Relaxed point defects in Sc18Co8Ga4SiGe (P4/mmm)

Each is one defect in a periodic cell, named by the atoms that it adds and removes. Nearby atoms may have rearranged, and its site needn't be the most stable one. Unless it was free, the lattice is the bulk crystal's, which may come from another functional.

One Sc vacancy (Co16Ga8Ge2Sc35Si2, net moment 16 μB), relaxed in r2SCAN:
63
Lattice="6.3391 6.3391 0 -6.3391 6.3391 0 0 0 14.2173" pbc="T T T"
Sc -3.17 6.339 0
Sc 3.17 6.339 0
Si 0 6.479 0
Ge -3.043 9.509 0
Sc 0 9.509 0
Ge 3.043 9.509 0
Si 0 12.538 0
Sc -1.552 1.61 2.079
Sc 1.552 1.61 2.079
Sc -1.552 4.729 2.079
Sc 1.552 4.729 2.079
Sc -4.758 4.761 2.175
Sc 4.758 4.761 2.175
Sc -1.581 7.917 2.175
Sc 1.581 7.917 2.175
Co 0 3.17 3.638
Co -3.17 6.339 3.589
Co 3.17 6.339 3.589
Co 0 0.023 3.717
Co -3.147 3.17 3.715
Co 3.147 3.17 3.715
Co 0 6.316 3.717
Co 0 9.509 3.663
Sc -1.589 4.758 5.22
Sc 1.589 4.758 5.22
Sc -4.75 7.92 5.22
Sc 4.75 7.92 5.22
Sc -4.751 4.757 5.253
Sc 4.751 4.757 5.253
Sc -1.588 7.921 5.253
Sc 1.588 7.921 5.253
Ga 0 0.017 7.109
Ga -3.153 3.17 7.109
Ga 0 3.17 7.109
Ga 3.153 3.17 7.109
Ga -3.17 6.339 7.109
Ga 0 6.322 7.109
Ga 3.17 6.339 7.109
Ga 0 9.509 7.109
Sc -4.751 4.757 8.964
Sc -1.589 4.758 8.997
Sc 1.589 4.758 8.997
Sc 4.751 4.757 8.964
Sc -4.75 7.92 8.997
Sc -1.588 7.921 8.964
Sc 1.588 7.921 8.964
Sc 4.75 7.92 8.997
Co 0 0.023 10.5
Co -3.147 3.17 10.502
Co 3.147 3.17 10.502
Co 0 6.316 10.5
Co 0 3.17 10.579
Co -3.17 6.339 10.629
Co 3.17 6.339 10.629
Co 0 9.509 10.554
Sc -4.758 4.761 12.042
Sc 4.758 4.761 12.042
Sc -1.581 7.917 12.042
Sc 1.581 7.917 12.042
Sc -1.552 1.61 12.138
Sc 1.552 1.61 12.138
Sc -1.552 4.729 12.138
Sc 1.552 4.729 12.138
